Relaxed surfaces of TiNb3O6 (R-3)

Miller indices refer to the conventional cell with roughly a = 8.0 Å, c = 14.5 Å. A slab's termination, or an adsorbate's site, needn't be the most stable one. Unless it was free, the lattice is the bulk crystal's, which may come from another functional.

A (10-11) slab with CO added as an adsorbate (1 C, 12 Nb, 25 O and 4 Ti atoms), relaxed in r2SCAN with the first 27 atoms held:
42
Lattice="6.6354 0 0 -1.9041 6.3563 0 0 0 26.2974" pbc="T T F"
O 0.653 4.78 6.203
O 3.375 3.411 6.675
Nb 1.311 3.116 6.957
O -0.599 2.375 7.199
Ti 4.265 1.854 7.392
O 2.261 1.304 7.597
O 2.627 6.351 7.675
Nb 0.702 5.55 7.986
Nb 3.246 4.551 8.434
O -1.249 5.1 8.582
O 4.095 2.613 9.102
Nb -0.4 3.23 9.154
Nb 2.082 2.147 9.564
O 0.179 1.397 9.879
O 2.462 0.059 10.07
O 3.449 5.334 10.373
Ti -1.425 5.997 10.489
Nb 1.528 4.673 10.615
O -0.514 4.168 10.987
O 2.234 2.869 11.459
O -1.311 6.322 12.338
O 1.437 5.023 12.81
Nb -0.605 4.518 13.183
Ti 2.348 3.194 13.308
O 4.11 3.857 13.424
O 0.365 2.776 13.727
O 2.648 1.437 13.918
Nb 0.747 0.689 14.234
Nb 1.321 5.96 14.645
O 5.369 0.217 14.678
O 2.168 4.093 15.215
Nb 4.313 4.637 15.366
Nb 0.218 3.647 15.831
O 4.925 2.84 16.122
O 0.558 1.53 16.18
Ti 5.186 0.974 16.386
O 3.424 0.461 16.598
Nb -0.399 6.098 16.879
O 4.145 5.771 17.113
O 0.305 4.363 17.595
C 1.64 0.444 19.057
O 1.787 0.789 20.122

A (10-11) slab with H2O added as an adsorbate (2 H, 12 Nb, 25 O and 4 Ti atoms), relaxed in r2SCAN with the first 27 atoms held:
43
Lattice="6.6354 0 0 -1.9041 6.3563 0 0 0 26.2974" pbc="T T F"
O 0.653 4.78 6.203
O 3.375 3.411 6.675
Nb 1.311 3.116 6.957
O -0.599 2.375 7.199
Ti 4.265 1.854 7.392
O 2.261 1.304 7.597
O 2.627 6.351 7.675
Nb 0.702 5.55 7.986
Nb 3.246 4.551 8.434
O -1.249 5.1 8.582
O 4.095 2.613 9.102
Nb -0.4 3.23 9.154
Nb 2.082 2.147 9.564
O 0.179 1.397 9.879
O 2.462 0.059 10.07
O 3.449 5.334 10.373
Ti -1.425 5.997 10.489
Nb 1.528 4.673 10.615
O -0.514 4.168 10.987
O 2.234 2.869 11.459
O -1.311 6.322 12.338
O 1.437 5.023 12.81
Nb -0.605 4.518 13.183
Ti 2.348 3.194 13.308
O 4.11 3.857 13.424
O 0.365 2.776 13.727
O 2.648 1.437 13.918
Nb 0.736 0.674 14.257
Nb 1.337 5.967 14.654
O 5.38 0.22 14.761
O 2.169 4.085 15.214
Nb 4.305 4.644 15.359
Nb 0.216 3.615 15.756
O 4.921 2.811 16.018
O 0.611 1.503 16.201
Ti 5.207 1.005 16.546
O 3.443 0.413 16.639
Nb -0.385 6.029 16.845
O 4.211 5.73 17.152
O 0.146 4.286 17.63
H -0.647 2.882 18.298
O 5.556 1.991 18.455
H 6.069 1.538 19.129

A (10-11) slab (12 Nb, 24 O and 4 Ti atoms), relaxed in HSE06+D4 with the first 27 atoms held:
40
Lattice="6.6354 0 0 -1.9041 6.3563 0 0 0 26.2974" pbc="T T F"
O 0.653 4.78 6.203
O 3.375 3.411 6.675
Nb 1.311 3.116 6.957
O -0.599 2.375 7.199
Ti 4.265 1.854 7.392
O 2.261 1.304 7.597
O 2.627 6.351 7.675
Nb 0.702 5.55 7.986
Nb 3.246 4.551 8.434
O -1.249 5.1 8.582
O 4.095 2.613 9.102
Nb -0.4 3.23 9.154
Nb 2.082 2.147 9.564
O 0.179 1.397 9.879
O 2.462 0.059 10.07
O 3.449 5.334 10.373
Ti -1.425 5.997 10.489
Nb 1.528 4.673 10.615
O -0.514 4.168 10.987
O 2.234 2.869 11.459
O -1.311 6.322 12.338
O 1.437 5.023 12.81
Nb -0.605 4.518 13.183
Ti 2.348 3.194 13.308
O 4.11 3.857 13.424
O 0.365 2.776 13.727
O 2.648 1.437 13.918
Nb 0.756 0.684 14.217
Nb 1.323 5.958 14.618
O 5.376 0.213 14.673
O 2.174 4.1 15.177
Nb 4.324 4.641 15.34
Nb 0.22 3.651 15.776
O 4.955 2.842 16.094
O 0.563 1.532 16.154
Ti 5.206 0.978 16.356
O 3.446 0.464 16.545
Nb -0.381 6.081 16.788
O 4.191 5.805 17.078
O 0.28 4.433 17.543

A (10-11) slab with CO added as an adsorbate (1 C, 12 Nb, 25 O and 4 Ti atoms), relaxed in HSE06+D4 with the first 27 atoms held:
42
Lattice="6.6354 0 0 -1.9041 6.3563 0 0 0 26.2974" pbc="T T F"
O 0.653 4.78 6.203
O 3.375 3.411 6.675
Nb 1.311 3.116 6.957
O -0.599 2.375 7.199
Ti 4.265 1.854 7.392
O 2.261 1.304 7.597
O 2.627 6.351 7.675
Nb 0.702 5.55 7.986
Nb 3.246 4.551 8.434
O -1.249 5.1 8.582
O 4.095 2.613 9.102
Nb -0.4 3.23 9.154
Nb 2.082 2.147 9.564
O 0.179 1.397 9.879
O 2.462 0.059 10.07
O 3.449 5.334 10.373
Ti -1.425 5.997 10.489
Nb 1.528 4.673 10.615
O -0.514 4.168 10.987
O 2.234 2.869 11.459
O -1.311 6.322 12.338
O 1.437 5.023 12.81
Nb -0.605 4.518 13.183
Ti 2.348 3.194 13.308
O 4.11 3.857 13.424
O 0.365 2.776 13.727
O 2.648 1.437 13.918
Nb 0.757 0.685 14.217
Nb 1.323 5.957 14.618
O 5.377 0.21 14.657
O 2.17 4.101 15.177
Nb 4.324 4.638 15.339
Nb 0.217 3.657 15.794
O 0.555 1.531 16.136
O 4.948 2.842 16.095
Ti 5.196 0.973 16.337
O 3.444 0.465 16.544
Nb -0.391 6.101 16.811
O 4.158 5.798 17.07
O 0.315 4.393 17.545
C 1.673 0.465 19.005
O 1.811 0.781 20.073

A (10-11) slab with H2O added as an adsorbate (2 H, 12 Nb, 25 O and 4 Ti atoms), relaxed in HSE06+D4 with the first 27 atoms held:
43
Lattice="6.6354 0 0 -1.9041 6.3563 0 0 0 26.2974" pbc="T T F"
O 0.653 4.78 6.203
O 3.375 3.411 6.675
Nb 1.311 3.116 6.957
O -0.599 2.375 7.199
Ti 4.265 1.854 7.392
O 2.261 1.304 7.597
O 2.627 6.351 7.675
Nb 0.702 5.55 7.986
Nb 3.246 4.551 8.434
O -1.249 5.1 8.582
O 4.095 2.613 9.102
Nb -0.4 3.23 9.154
Nb 2.082 2.147 9.564
O 0.179 1.397 9.879
O 2.462 0.059 10.07
O 3.449 5.334 10.373
Ti -1.425 5.997 10.489
Nb 1.528 4.673 10.615
O -0.514 4.168 10.987
O 2.234 2.869 11.459
O -1.311 6.322 12.338
O 1.437 5.023 12.81
Nb -0.605 4.518 13.183
Ti 2.348 3.194 13.308
O 4.11 3.857 13.424
O 0.365 2.776 13.727
O 2.648 1.437 13.918
Nb 0.745 0.67 14.239
Nb 1.334 5.964 14.628
O 5.386 0.209 14.736
O 2.17 4.095 15.179
Nb 4.316 4.649 15.333
Nb 0.216 3.628 15.723
O 4.944 2.813 15.98
O 0.605 1.502 16.155
Ti 5.215 1.006 16.488
O 3.46 0.415 16.584
Nb -0.383 6.036 16.792
O 4.217 5.75 17.104
O 0.145 4.309 17.583
H -0.648 2.885 18.243
O 5.551 1.999 18.392
H 6.026 1.555 19.096
